Relaxed structures: amorphous SiO2/HfO2 with an oxide layer of 75% In and 25% Sc

Each slab has the added oxide between SiO2 below and HfO2 above. Learned potentials melted, quenched and relaxed it. DFT then relaxed only its middle, for up to 12 steps.

A slab (Hf24In6O108Sc2Si24), relaxed in r2SCAN:
164
Lattice="10.5 0 0 0 10.5 0 0 0 29" pbc="T T F"
O 6.747 2.186 5.341
O 5.884 4.93 5.255
O 7.482 9.965 5.407
O 4.007 6.961 5.539
O 6.456 7.503 5.553
O 4.28 2.982 5.704
O 2.08 8.963 5.747
O 2.395 1.121 5.823
Si 5.82 3.424 5.91
O 1.711 3.65 5.907
O 1.597 6.34 5.876
Si 5.43 6.338 5.982
Si 7.099 0.85 6.207
Si 2.645 7.499 6.229
Si 7.484 8.54 6.219
Si 2.865 2.581 6.344
O 9.919 5.189 6.326
O 8.898 7.745 6.265
Si 1.023 4.974 6.518
Si 1.762 10.338 6.577
O 0.201 0.15 6.907
O 5.765 0.5 7.107
O 8.332 1.097 7.227
Si 9.241 6.435 7.156
O 6.34 3.605 7.451
O 5.428 6.012 7.597
O 7.943 5.783 7.847
O 2.886 7.628 7.833
O 7.07 8.876 7.767
O 3.097 2.569 7.943
Si 9.657 0.679 8.037
O 2.472 10.2 8.021
O 1.308 4.886 8.12
Si 6.574 5.019 8.234
O 10.321 6.966 8.277
Si 6.027 9.979 8.357
O 10.076 2.051 8.832
Si 3.154 8.936 8.755
O 4.735 9.194 8.885
O 9.536 10 9.12
Si 0.515 5.797 9.198
Si 2.954 2.591 9.584
O 6.638 0.166 9.684
O 6.592 4.839 9.814
O 9.943 4.704 9.859
Si 10.36 3.055 10.045
O 3.388 1.118 10.086
O 1.468 3.025 10.134
O 8.605 7.731 10.063
O 2.645 8.752 10.273
O 1.315 6.479 10.402
Si 9.327 9.094 10.444
O 3.888 3.624 10.488
In 7.856 6.064 10.753
Si 1.574 7.909 11.15
O 9.394 2.617 11.246
O 0.228 8.793 11.191
Si 6.908 10.473 11.261
O 8.415 9.942 11.496
In 3.202 0.76 12.023
O 6.794 1.398 12.003
O 5.851 9.427 11.975
Si 3.85 3.904 12.103
O 1.264 1.223 12.338
O 6.878 6.893 12.374
O 2.428 4.412 12.613
O 4.939 5.028 12.569
O 2.165 7.708 12.614
O 7.516 4.494 12.656
Hf 8.115 2.669 12.755
O 4.206 2.492 12.925
Si 6.364 5.576 13.095
Si 5.412 9.334 13.538
Si 0.428 1.663 13.582
O 4.129 10.364 13.621
O 9.98 3.007 13.724
In 2.216 6.069 13.748
O 9.868 0.465 14.047
O 4.914 7.962 14.272
O 6.485 10.023 14.538
In 5.165 1.539 14.585
O 7.179 2.162 14.594
O 6.234 5.759 14.728
O 1.32 1.844 14.974
O 0.841 5.374 14.996
Sc 8.11 0.454 15.284
Si 5.072 6.722 15.302
O 3.621 5.966 15.414
O 1.963 9.272 15.478
Hf 0.134 3.743 15.621
Hf 0.558 0.028 15.797
O 9.493 1.835 16.346
O 9.322 9.615 16.254
O 4.216 0.992 16.385
O 9.057 4.595 16.378
O 5.179 7.061 16.91
In 3.379 9.488 16.937
O 1.45 3.735 17.316
O 1.694 0.513 17.518
O 7.14 0.579 17.465
In 3.043 2.231 17.633
Hf 3.493 5.861 17.574
O 6.961 3.931 17.738
O 4.163 3.987 17.662
O 2.418 7.583 17.687
O 7.711 7.454 17.82
Hf 8.327 2.317 17.894
Hf 8.46 5.518 18.002
Sc 8.534 9.422 18.066
O 4.853 9.3 18.464
O 10.271 6.042 18.697
O 9.389 0.818 18.846
O 10.276 8.948 18.826
O 9.37 3.697 18.929
Hf 6.067 7.524 18.988
Hf 5.887 0.487 19.14
O 4.763 5.936 19.143
O 4.589 2.003 19.158
Hf 5.633 3.913 19.18
Hf 0.758 4.117 19.189
Hf 1.109 7.522 19.184
Hf 0.722 0.313 19.288
O 1.687 2.249 19.612
O 2.126 5.641 19.576
O 7.085 2.201 19.676
O 7.197 5.696 19.678
O 7.132 9.274 19.675
O 2.065 9.29 19.764
O 0.762 0.487 21.322
O 6.013 0.485 21.324
O 0.758 3.975 21.332
O 6.009 3.974 21.326
O 0.76 7.473 21.321
O 6.011 7.475 21.319
O 3.287 0.478 21.513
O 8.537 0.481 21.52
O 3.283 3.974 21.526
O 8.534 3.978 21.529
O 3.283 7.471 21.51
O 8.534 7.479 21.517
Hf 2.167 2.225 21.812
Hf 7.418 2.228 21.814
Hf 2.166 5.722 21.811
Hf 7.419 5.727 21.808
Hf 2.171 9.225 21.799
Hf 7.421 9.229 21.807
Hf 4.753 0.474 22.903
Hf 10.006 0.478 22.907
Hf 4.754 3.972 22.909
Hf 10.002 3.977 22.915
Hf 4.751 7.472 22.898
Hf 10.003 7.478 22.904
O 0.794 2.224 23.286
O 3.603 2.22 23.338
O 6.042 2.226 23.283
O 8.855 2.227 23.342
O 0.793 5.729 23.283
O 3.604 5.727 23.335
O 6.042 5.726 23.275
O 8.853 5.733 23.337
O 0.794 9.229 23.266
O 3.604 9.222 23.324
O 6.042 9.226 23.271
O 8.855 9.228 23.335

A slab (Hf24In6O108Sc2Si24), relaxed in r2SCAN:
164
Lattice="10.5 0 0 0 10.5 0 0 0 29" pbc="T T F"
O 0.84 8.941 5.225
O 9.098 7.178 5.467
O 5.346 7.885 5.544
O 3.725 9.862 5.488
O 8.989 4.465 5.73
O 6.382 10.398 5.679
O 1.665 0.791 5.792
O 8.192 1.866 5.885
O 4.191 5.452 5.92
O 6.791 5.821 5.945
Si 2.143 9.735 5.929
O 2.261 3.598 5.956
Si 9.937 8.491 6.004
Si 5.168 9.394 6.112
O 8.937 9.77 6.094
Si 8.383 5.905 6.214
Si 5.375 6.476 6.343
Si 7.77 0.373 6.393
Si 1.586 2.216 6.554
Si 9.028 3.075 6.581
Si 2.922 4.879 6.748
O 0.037 2.566 6.76
O 1.899 6.135 6.987
O 2.336 8.826 7.29
O 10.449 7.977 7.458
O 5.347 9.317 7.74
O 8.534 5.994 7.839
Si 1.474 7.513 7.767
O 2.355 1.893 7.94
O 5.153 6.781 7.94
O 7.542 0.557 7.988
O 8.458 3.424 8.079
O 3.437 4.273 8.179
Si 8.52 4.809 8.95
Si 5.214 8.133 8.855
Si 2.932 2.97 8.994
O 1.681 7.288 9.326
O 9.747 0.507 9.525
Si 8.144 0.822 9.506
O 4.25 2.344 9.729
O 7.15 4.662 9.844
O 3.937 8.497 9.781
O 1.722 9.907 9.881
O 9.665 5.162 10.031
O 6.281 7.757 10.004
O 1.805 3.221 10.134
Si 2.404 8.455 10.198
O 7.896 2.225 10.339
O 7.407 10.257 10.467
Si 0.349 10.435 10.578
Si 7.278 3.563 11.051
Si 4.641 2.113 11.288
O 10.246 9.107 11.32
Si 9.152 5.706 11.497
O 8.13 6.945 11.492
O 5.19 0.618 11.58
O 0.815 1.161 11.562
Si 1.691 2.543 11.616
Si 6.588 7.443 11.576
O 5.837 3.173 11.697
O 2.083 8.004 11.716
Si 6.618 10.387 11.871
O 3.245 2.281 12.111
O 8.33 4.362 12.097
O 10.461 6.395 12.19
Si 0.523 7.963 12.233
O 6.427 8.865 12.393
O 5.755 6.397 12.485
O 1.015 3.553 12.664
O 7.372 0.708 13.027
O 0.461 8.468 13.711
Hf 1.54 4.259 14.419
O 2.788 5.704 14.431
In 6.017 6.242 14.501
O 8.163 6.572 14.813
Hf 7.949 0.966 14.87
O 8.791 2.671 14.884
O 2.698 2.859 15.086
O 2.864 9.119 15.171
Sc 0.857 9.577 15.208
O 9.237 10.034 15.217
In 8.56 4.59 15.394
O 6.428 4.504 15.571
In 2.829 7.149 15.808
In 4.699 9.697 15.832
O 0.23 4.515 15.921
O 5.061 7.528 15.895
O 6.361 0.476 16.005
In 8.814 8.115 16.012
O 1.242 0.901 16.166
O 0.469 7.869 16.223
Si 2.564 1.846 16.306
O 3.917 1.069 16.66
O 7.584 8.797 17.555
O 7.344 2.453 17.726
O 2.15 2.675 17.697
In 6.217 4.343 17.702
O 7.481 6.061 17.749
O 2.192 6.356 17.686
O 10.099 2.531 17.909
O 5.01 9.532 17.942
O 9.99 9.584 17.889
O 10.131 6.068 18.031
O 2.022 9.516 18.026
Hf 5.782 1.081 18.056
Hf 0.599 4.308 18.065
Hf 0.566 0.73 18.247
Sc 5.961 7.583 18.177
O 4.817 5.747 18.262
Hf 0.651 7.865 18.291
O 4.856 2.911 18.421
Hf 8.45 9.452 19.333
Hf 8.556 2.547 19.364
Hf 8.582 6.022 19.426
Hf 3.297 6.183 19.406
Hf 3.457 9.513 19.407
Hf 3.242 2.461 19.46
O 4.382 0.801 19.626
O 9.764 4.25 19.622
O 7.061 0.672 19.659
O 9.586 0.761 19.66
O 2.134 4.328 19.697
O 4.452 7.804 19.652
O 9.673 7.841 19.709
O 1.848 0.926 19.824
O 7.211 4.27 19.828
O 1.93 7.74 19.905
O 7.146 7.754 19.881
O 3.047 2.531 21.517
O 8.296 2.542 21.509
O 3.049 6.037 21.516
O 8.299 6.028 21.509
O 3.045 9.533 21.517
O 8.293 9.53 21.508
O 0.521 2.535 21.703
O 5.769 2.535 21.704
O 0.524 6.036 21.708
O 5.772 6.034 21.702
O 0.519 9.535 21.703
O 5.768 9.535 21.704
Hf 1.638 0.784 21.999
Hf 6.885 0.785 21.992
Hf 1.641 4.284 22
Hf 6.892 4.284 21.994
Hf 1.64 7.785 22.001
Hf 6.888 7.784 21.991
Hf 4.307 2.533 23.099
Hf 9.554 2.534 23.093
Hf 4.309 6.032 23.097
Hf 9.553 6.032 23.095
Hf 4.303 9.533 23.1
Hf 9.552 9.533 23.092
O 0.202 0.784 23.521
O 3.012 0.783 23.471
O 5.455 0.784 23.524
O 8.262 0.785 23.457
O 0.206 4.282 23.523
O 3.018 4.286 23.469
O 5.459 4.283 23.522
O 8.265 4.286 23.47
O 0.204 7.785 23.524
O 3.015 7.786 23.473
O 5.457 7.783 23.52
O 8.263 7.781 23.461

A slab (Hf24In6O108Sc2Si24), relaxed in r2SCAN:
164
Lattice="10.5 0 0 0 10.5 0 0 0 29" pbc="T T F"
O 9.739 0.756 5.201
O 1.187 9.284 5.33
O 9.006 8.667 5.529
O 8.738 3.546 5.628
O 8.251 6.157 5.612
Si 10.173 9.781 5.787
O 3.973 8.956 5.93
O 6.047 0.08 6.046
O 2.245 6.961 5.987
Si 9.345 2.083 6.111
O 5.645 2.652 6.137
O 3.972 4.904 6.137
O 6.487 8.022 6.199
Si 2.411 8.58 6.202
Si 8.047 7.609 6.326
Si 8.325 4.835 6.549
Si 5.438 9.182 6.605
O 3.032 2.526 6.655
Si 6.451 1.424 6.849
O 0.265 2.458 6.777
Si 4.377 3.445 6.769
Si 2.793 5.747 6.916
O 8.058 1.578 6.972
Si 1.647 2.975 7.41
O 1.712 4.614 7.388
O 6.914 4.845 7.396
O 10.213 9.863 7.408
O 9.506 5.06 7.662
O 2.159 9.079 7.738
O 8.411 7.379 7.935
O 3.34 6.514 8.228
O 5.422 9.258 8.248
O 4.755 3.789 8.329
O 0.404 7.352 8.331
O 5.941 1.275 8.382
Si 0.667 8.96 8.352
Si 9.608 6.411 8.56
O 1.731 2.239 8.839
Si 6.05 4.673 8.777
Si 5.954 10.43 9.224
O 5.481 6.054 9.425
Si 3.946 6.468 9.733
O 0.657 9.366 9.87
O 7.42 10.262 9.906
O 6.966 4.1 9.967
O 10.317 3.463 10.142
O 9.528 6.009 10.116
Si 1.025 2.395 10.302
O 4.928 10.448 10.488
O 3.093 5.439 10.638
O 3.953 7.886 10.589
O 0.408 1.068 11.02
Si 9.93 4.743 11.076
Si 0.176 9.986 11.248
O 2.181 2.989 11.258
Si 4.838 9.009 11.341
O 6.394 8.473 11.437
Si 7.564 9.639 11.41
Si 7.019 4.216 11.618
O 9.16 9.441 11.601
Si 2.342 4.532 11.787
O 0.785 5.089 11.925
O 8.631 4.38 11.965
O 6.372 2.813 12.096
O 6.264 5.421 12.358
O 0.943 9.256 12.462
O 7.122 0.059 12.668
Sc 5.503 1.273 12.724
O 4.289 9.724 12.702
O 3.243 4.414 13.089
In 4.695 5.681 13.663
In 2.537 9.122 13.695
O 3.288 7.261 14.003
O 8.125 8.174 14.229
In 9.97 9.076 14.181
O 0.17 0.551 14.251
O 6.049 1.399 14.578
O 0.445 7.422 14.806
In 6.93 9.79 14.771
O 5.701 6.992 14.899
In 7.555 6.34 15.197
O 8.974 2.444 15.374
Si 9.908 1.128 15.542
O 6.09 4.408 15.587
O 9.326 5.376 15.637
Si 0.308 6.144 15.737
O 2.37 9.556 15.669
Hf 7.048 2.629 15.778
O 1.619 5.215 15.789
O 8.787 10.372 15.775
In 4.052 7.885 15.852
O 5.319 9.587 15.909
O 0.277 1.098 16.95
O 6.821 1.268 17.274
O 3.895 6.231 17.309
O 7.328 6.253 17.407
O 0.149 6.446 17.389
O 3.78 0.894 17.569
O 3.809 3.701 17.601
O 7.413 3.701 17.616
Hf 2.039 10.175 17.593
O 0.275 3.847 17.727
Hf 2.135 4.899 17.723
Hf 5.547 4.952 17.745
O 3.736 8.844 17.739
O 0.272 9.076 17.669
O 7.278 9.064 17.718
Hf 9.063 5.012 17.944
Sc 9.03 10.097 17.883
Hf 5.456 10.215 17.894
O 1.85 1.155 19.09
O 8.995 1.22 19.065
Hf 3.726 2.261 19.08
Hf 7.216 2.297 19.138
Hf 0.24 2.36 19.077
O 2.032 6.369 19.149
Hf 7.29 7.603 19.099
Hf 0.304 7.674 19.112
O 5.558 6.38 19.232
Hf 3.777 7.475 19.18
O 9.046 6.419 19.346
O 5.524 1.15 19.438
O 2.063 3.643 19.542
O 5.57 3.711 19.46
O 2.031 8.913 19.55
O 8.988 3.711 19.59
O 5.509 8.902 19.57
O 9.045 8.905 19.59
O 0.257 2.527 21.223
O 3.781 2.527 21.225
O 7.269 2.525 21.229
O 0.271 7.777 21.221
O 3.791 7.779 21.218
O 7.281 7.776 21.223
O 0.274 5.053 21.421
O 3.779 5.054 21.422
O 7.275 5.056 21.427
O 0.272 10.305 21.414
O 3.777 10.306 21.412
O 7.275 10.306 21.421
Hf 2.024 3.946 21.706
Hf 5.527 3.941 21.714
Hf 9.021 3.94 21.712
Hf 2.026 9.196 21.698
Hf 5.528 9.192 21.702
Hf 9.023 9.191 21.704
Hf 0.269 1.278 22.806
Hf 3.773 1.277 22.807
Hf 7.271 1.278 22.814
Hf 0.278 6.53 22.807
Hf 3.782 6.532 22.806
Hf 7.28 6.532 22.813
O 2.022 0.137 23.224
O 5.519 0.132 23.229
O 9.024 0.132 23.232
O 2.016 2.577 23.173
O 5.521 2.575 23.191
O 9.015 2.575 23.189
O 2.028 5.39 23.23
O 5.527 5.386 23.238
O 9.03 5.385 23.235
O 2.032 7.83 23.17
O 5.532 7.828 23.181
O 9.028 7.827 23.184

A slab (Hf24In6O108Sc2Si24), relaxed in r2SCAN:
164
Lattice="10.5 0 0 0 10.5 0 0 0 29" pbc="T T F"
O 8.508 2.124 5.444
O 0.157 7.94 5.412
O 2.84 7.321 5.495
O 8 7.351 5.455
O 0.565 1.267 5.599
O 2.162 9.77 5.609
O 5.884 2.443 5.684
O 5.411 6.386 5.66
O 3.276 1.653 5.815
O 7.429 4.682 5.813
O 9.048 9.944 5.81
Si 1.643 8.293 5.992
Si 9.534 1 6.077
Si 7.337 3.072 6.118
Si 6.974 6.236 6.131
Si 9.2 8.319 6.061
Si 1.981 0.748 6.224
Si 3.934 6.487 6.354
Si 4.66 1.943 6.634
O 3.195 5.057 6.579
O 4.979 0.571 7.449
O 1.437 8.235 7.589
O 9.583 1.3 7.681
O 7.467 2.858 7.726
O 4.41 3.12 7.723
O 7.012 6.582 7.732
O 9.196 7.953 7.664
O 4.149 7.168 7.795
O 1.915 0.639 7.87
Si 3.121 4.091 7.867
O 1.792 3.168 7.999
O 7.395 0.229 8.296
Si 8.22 1.629 8.484
Si 5.835 0.018 8.703
Si 8.152 7.243 8.693
O 5.711 8.939 8.84
Si 1.863 1.843 8.961
Si 4.554 7.895 9.142
Si 1.716 8.414 9.146
O 9.074 5.92 9.167
O 3.151 4.889 9.266
O 3.265 8.823 9.611
O 1.549 6.921 9.655
O 3.152 1.761 9.877
O 0.73 9.404 9.947
O 0.596 2.013 9.998
O 5.537 0.819 10.065
O 8.53 1.643 10.056
O 7.846 7.979 10.092
Si 2.134 5.593 10.312
O 5.01 6.855 10.275
Si 9.696 5.301 10.528
O 0.768 4.827 10.611
Si 4.422 1.683 10.839
Si 9.738 2.379 10.86
O 9.076 3.865 10.856
O 4.882 3.163 11.274
O 3.016 5.849 11.636
Si 8.465 7.767 11.61
Si 0.546 9.269 11.579
O 9.357 6.402 11.665
Si 4.477 6.539 11.782
O 9.501 8.99 11.902
O 4.022 0.854 12.174
O 1.627 8.236 12.158
O 1.061 0.158 12.281
In 3.298 9.416 12.318
O 9.87 1.994 12.431
O 5.36 5.425 12.589
O 7.369 7.745 12.749
O 4.545 7.86 12.658
Si 4.918 3.845 12.75
Si 0.262 1.052 13.439
O 3.469 3.635 13.51
O 6.011 3.134 13.656
In 3.404 1.565 14.155
O 9.829 0.094 14.343
O 1.35 1.823 14.347
O 3.292 10.023 14.297
Sc 6.61 6.989 14.364
O 7.464 5.234 14.872
O 0.648 4.678 15.055
In 2.573 4.428 15.409
O 4.702 7.448 15.396
In 2.878 8.472 15.406
In 9.679 8.917 15.383
Hf 6.268 3.708 15.537
O 4.665 2.035 15.739
Sc 9.396 4.482 15.71
O 0.942 7.818 15.684
O 7.969 7.808 15.681
O 8.063 2.854 15.826
O 4.532 4.851 15.945
Hf 4.623 6.564 17.208
O 6.493 5.585 17.316
O 2.564 5.861 17.282
O 9.663 5.899 17.325
O 9.888 0.65 17.449
O 2.554 3.226 17.419
O 2.578 0.658 17.5
O 9.987 3.323 17.506
O 2.851 8.338 17.519
O 6.133 2.933 17.636
O 9.695 8.455 17.555
In 8.16 1.931 17.658
Hf 4.242 1.962 17.674
Hf 0.961 7.142 17.732
O 6.099 8.065 17.7
Hf 7.945 7.124 17.75
Hf 0.956 1.806 17.979
O 4.721 0.295 18.691
O 7.739 0.226 18.771
Hf 2.779 9.694 19.028
Hf 9.678 9.814 19.044
Hf 6.292 4.428 19.063
Hf 2.693 4.551 19.051
Hf 9.725 4.568 19.086
O 4.507 5.55 19.052
Hf 6.144 9.455 19.126
O 0.953 5.68 19.234
O 7.982 5.659 19.286
O 0.954 0.388 19.424
O 1.008 8.373 19.405
O 4.304 3.069 19.484
O 8.04 3.129 19.496
O 8.016 8.336 19.512
O 1.01 3.126 19.564
O 4.378 8.463 19.651
O 2.711 4.278 21.19
O 6.208 4.284 21.188
O 9.71 4.278 21.185
O 2.712 9.526 21.189
O 6.209 9.533 21.186
O 9.706 9.529 21.186
O 2.709 1.749 21.382
O 6.208 1.756 21.38
O 9.71 1.752 21.382
O 2.709 6.999 21.383
O 6.209 7.006 21.387
O 9.709 7.001 21.377
Hf 0.96 2.866 21.671
Hf 4.458 2.869 21.671
Hf 7.96 2.87 21.669
Hf 0.96 8.115 21.669
Hf 4.457 8.118 21.673
Hf 7.96 8.12 21.669
Hf 2.708 0.279 22.773
Hf 6.208 0.283 22.77
Hf 9.707 0.281 22.771
Hf 2.708 5.529 22.775
Hf 6.208 5.533 22.774
Hf 9.708 5.532 22.769
O 0.959 4.236 23.143
O 4.46 4.237 23.146
O 7.959 4.238 23.143
O 0.957 9.485 23.14
O 4.46 9.487 23.146
O 7.959 9.488 23.144
O 0.959 1.427 23.201
O 4.458 1.429 23.197
O 7.958 1.43 23.195
O 0.956 6.678 23.198
O 4.457 6.678 23.201
O 7.962 6.68 23.196

A slab (Hf24In6O108Sc2Si24), relaxed in r2SCAN:
164
Lattice="10.5 0 0 0 10.5 0 0 0 29" pbc="T T F"
O 2.934 7.616 5.122
O 2.021 5.082 5.275
O 2.283 10.496 5.49
O 10.009 3.853 5.641
O 4.697 5.555 5.68
Si 3.159 6.142 5.806
O 1.854 2.555 5.895
O 7.084 4.106 5.896
Si 2.674 8.983 6.004
Si 1.091 3.98 6.074
O 6.705 0.15 6.254
Si 2.622 1.268 6.474
O 4.266 1.364 6.461
Si 8.585 3.684 6.487
O 9.384 10.019 6.45
Si 6.032 5.204 6.57
O 4.204 9.258 6.581
O 8.49 2.088 6.831
O 6.965 6.523 6.823
O 1.292 8.655 6.835
Si 5.177 0.056 6.861
Si 8.154 0.487 6.982
O 9.471 7.399 7.054
Si 10.236 8.835 7.246
O 2.877 6.383 7.393
O 1.141 4.42 7.64
O 8.774 4.814 7.667
Si 8.352 6.4 7.686
O 2.164 1.002 8.033
O 5.543 4.683 8.044
O 5.476 10.496 8.424
Si 2.068 5.465 8.456
O 8.065 0.122 8.56
O 10.206 9.215 8.827
O 8.194 6.831 9.239
O 3.279 4.815 9.352
Si 4.889 4.906 9.502
O 1.168 6.277 9.505
Si 6.675 10.42 9.483
Si 2.146 1.399 9.601
O 1.276 2.751 9.82
O 5.376 6.36 10.111
O 3.671 1.536 10.183
O 1.254 0.282 10.327
O 6.305 9.024 10.291
Si 0.176 9.579 10.306
O 5.358 3.635 10.41
O 6.416 1.23 10.467
Si 8.407 6.297 10.747
Si 5.012 2.095 10.907
O 8.024 4.769 10.893
O 1.118 8.429 10.938
Si 0.98 6.84 11.012
Si 5.85 7.639 11.032
O 9.257 9.763 11.038
Si 0.585 2.918 11.288
O 9.555 2.32 11.409
O 9.86 6.664 11.383
O 0.636 4.479 11.663
O 7.324 7.167 11.708
Sc 7.824 3.174 11.922
O 2.183 6.516 12.12
O 4.634 7.848 12.118
O 1.569 2.136 12.31
O 5.128 2.147 12.482
In 9.044 0.27 12.729
Si 3.499 6.992 12.986
O 4.301 5.618 13.406
In 0.235 5.077 13.537
O 8.022 1.838 13.571
O 8.8 4.186 13.593
O 0.246 10.263 13.62
In 8.389 7.622 13.788
O 7.578 9.597 13.779
Hf 1.576 1.09 13.927
O 3.379 0.228 14.091
O 10.344 7.031 14.059
O 6.704 6.415 14.401
O 2.984 7.709 14.379
In 4.591 2.058 14.507
Si 8.872 2.84 14.532
O 5.993 3.801 14.54
Si 5.493 5.334 14.468
O 10.451 2.462 14.736
O 2.555 2.576 15.065
Si 7.034 10.071 15.295
O 1.103 5.127 15.394
O 5.992 0.802 15.456
In 3.886 9.309 15.502
O 5.961 8.832 15.683
Hf 1.086 7.269 15.817
O 8.468 7.887 15.844
O 8.254 2.928 15.993
O 5.015 5.559 16.033
O 0.597 9.132 16.095
O 8.271 10.408 16.294
Hf 1.239 3.289 16.355
Hf 6.768 7.069 16.542
O 4.7 2.694 16.675
Hf 6.455 3.677 16.816
O 7.625 5.325 17.009
O 3.73 10.357 17.195
O 2.579 7.089 17.301
Hf 9.511 9.057 17.343
O 10.46 7.092 17.501
O 0.727 1.669 17.554
Hf 5.09 1.075 17.831
In 9.027 1.926 17.764
O 10.171 4.04 17.783
O 2.364 4.156 17.753
Hf 3.905 5.553 17.865
O 5.252 7.194 17.958
O 6.966 2.192 18.054
O 7.826 7.818 18.25
Sc 9.165 5.732 18.312
O 5.494 4.475 18.609
O 9.327 0.109 18.718
O 0.822 9.221 18.96
O 6.201 10.121 18.974
Hf 1.765 7.535 19.25
Hf 1.065 3.958 19.415
Hf 0.781 0.683 19.49
Hf 6.161 8.092 19.475
O 2.943 5.748 19.63
O 4.741 1.786 19.689
O 2.157 2.273 19.825
O 0.166 5.815 19.838
O 3.49 8.606 19.806
O 10.024 2.407 19.883
O 8.038 5.133 19.917
Hf 6.242 4.44 20.526
Hf 6.159 0.704 20.711
O 5.404 6.385 20.661
O 7.728 7.67 20.945
O 7.097 2.614 20.99
O 2.184 0.33 21.248
O 5.711 9.021 21.249
O 10.195 0.305 21.371
O 1.819 4.186 21.373
O 2.038 7.445 21.388
Hf 3.395 2.193 21.51
Hf 9.034 5.873 21.628
O 10.081 7.664 21.625
Hf 9.001 2.051 21.662
O 4.444 4.012 21.663
Hf 3.338 5.806 21.687
Hf 3.626 9.23 21.696
O 4.622 0.654 21.934
O 9.69 3.969 21.867
O 7.694 0.467 22.031
Hf 8.697 9.173 22.033
O 7.125 5.386 22.407
Hf 6.252 7.25 22.486
O 4.256 7.397 22.748
Hf 1.002 0.403 22.961
Hf 0.826 4.018 23.067
Hf 0.941 7.556 23.086
O 2.214 2.235 23.173
O 2.295 9.281 23.326
O 10.21 2.053 23.355
O 2.207 5.661 23.396
O 10.231 5.844 23.408
O 7.527 8.377 23.438
O 10.268 9.314 23.511

A slab (Hf24In6O108Sc2Si24), relaxed in r2SCAN:
164
Lattice="10.5 0 0 0 10.5 0 0 0 29" pbc="T T F"
O 0.076 7.246 5.186
O 2.615 6.814 5.362
O 7.717 6.801 5.715
O 3.907 4.44 5.767
O 1.752 9.341 5.828
O 5.443 2.107 5.853
O 6.523 4.466 5.904
Si 1.427 7.761 5.938
O 3.986 0.092 6.012
O 5.176 6.732 6.004
Si 9.23 7.217 6.115
Si 3.738 6.014 6.195
O 6.92 10.473 6.198
Si 5.208 3.607 6.33
O 9.103 8.836 6.301
Si 5.449 0.635 6.532
Si 6.545 5.991 6.471
Si 2.524 10.424 6.76
O 1.488 1.186 6.986
Si 8.323 10.082 6.969
O 9.348 0.839 7.171
O 10.342 3.313 7.2
O 9.539 5.99 7.159
O 1.266 7.563 7.554
Si 0.108 1.765 7.68
O 3.376 6.123 7.78
O 5.057 3.62 7.946
Si 10.142 4.735 7.98
O 6.45 5.825 8.122
O 5.37 0.556 8.152
O 2.964 9.984 8.278
O 7.96 9.428 8.395
O 1.083 5.178 8.591
Si 2.001 6.512 8.551
Si 5.653 4.68 9.009
O 9.089 4.533 9.139
Si 4.172 0.146 9.157
O 0.151 1.794 9.273
O 2.225 7.35 9.869
O 4.559 5.27 9.999
Si 8.268 9.405 9.981
O 3.984 1.453 10.112
O 6.726 4.081 10.075
O 9.024 7.98 10.28
O 4.152 9.242 10.262
O 9.103 0.175 10.538
Si 8.286 4.247 10.476
Si 9.86 1.626 10.692
O 6.866 9.359 10.845
Si 3.219 8.044 10.941
O 8.756 2.796 10.977
O 8.565 5.552 11.45
Si 4.401 5.192 11.605
Si 4.225 1.98 11.662
Si 9.041 7.099 11.655
O 0.456 1.807 11.805
O 3.631 6.635 11.759
O 3.885 3.628 11.87
O 5.802 1.741 12.028
O 2.268 8.706 12.082
O 0.036 7.155 12.289
Si 6.761 8.921 12.398
O 3.395 1.042 12.652
O 5.57 5.42 12.744
O 8.045 7.929 12.669
O 5.441 8.108 12.895
Si 1.028 8.225 13.006
In 1.49 1.042 13.29
O 0.327 9.653 13.392
O 6.873 10.212 13.414
Si 6.489 1.363 13.461
O 7.822 2.192 13.811
Si 5.389 6.697 13.809
O 1.34 7.777 14.543
O 3.993 6.314 14.596
O 5.454 1.744 14.664
O 6.609 6.875 14.843
O 0.262 1.124 14.998
O 2.659 2.358 14.958
In 3.838 4.041 15.178
In 7.423 3.305 15.453
In 7.145 8.697 15.504
Hf 0.481 9.62 15.484
In 0.669 3.054 15.636
Sc 4.049 0.692 15.69
O 5.694 4.344 15.909
O 2.423 10.043 15.892
O 9.311 4.013 15.965
O 2.023 4.788 15.991
O 9.052 9.356 16.011
O 5.513 9.821 16.045
In 2.575 6.923 16.09
O 1.063 8.155 17.157
O 7.318 3.147 17.64
O 0.601 3.012 17.719
O 3.866 3.29 17.731
O 3.75 5.845 17.7
O 7.26 8.42 17.68
O 0.326 0.147 17.768
O 3.935 0.598 17.778
O 7.441 5.653 17.824
O 3.901 8.478 17.77
O 7.344 0.461 17.907
O 0.369 5.596 17.918
Hf 5.631 4.481 18.027
Hf 9.138 4.451 18.04
Hf 2.265 9.65 18.081
Hf 8.95 9.756 18.071
Hf 2.154 4.445 18.199
Hf 5.586 9.657 18.159
Hf 0.424 1.728 19.309
Hf 7.368 1.882 19.335
Hf 0.462 7.046 19.322
Hf 7.363 7.042 19.297
O 9.253 8.198 19.262
Hf 3.904 1.929 19.358
O 9.174 2.96 19.419
Sc 3.91 7.137 19.381
O 5.654 3.043 19.524
O 2.046 8.279 19.559
O 5.696 8.254 19.616
O 2.153 0.477 19.713
O 2.144 2.983 19.653
O 5.64 5.719 19.696
O 5.587 0.512 19.784
O 9.155 0.476 19.772
O 2.135 5.71 19.796
O 9.117 5.717 19.789
O 0.396 6.871 21.435
O 3.879 6.871 21.436
O 7.389 6.865 21.433
O 0.393 1.623 21.454
O 3.883 1.623 21.453
O 7.389 1.619 21.451
O 0.391 4.341 21.646
O 3.891 4.342 21.647
O 7.391 4.337 21.637
O 0.394 9.595 21.636
O 3.889 9.596 21.637
O 7.391 9.591 21.63
Hf 2.141 0.214 21.934
Hf 5.641 0.209 21.929
Hf 9.143 0.208 21.929
Hf 2.141 5.459 21.925
Hf 5.642 5.453 21.92
Hf 9.141 5.452 21.92
Hf 0.391 2.872 23.041
Hf 3.891 2.872 23.04
Hf 7.391 2.87 23.037
Hf 0.393 8.119 23.021
Hf 3.889 8.12 23.022
Hf 7.391 8.117 23.016
O 2.14 1.576 23.416
O 5.641 1.573 23.406
O 9.141 1.571 23.409
O 2.139 6.826 23.4
O 5.639 6.824 23.387
O 9.142 6.821 23.388
O 5.643 9.264 23.448
O 9.14 9.262 23.446
O 2.141 4.021 23.459
O 5.644 4.018 23.459
O 9.137 4.017 23.458
O 2.141 9.269 23.453
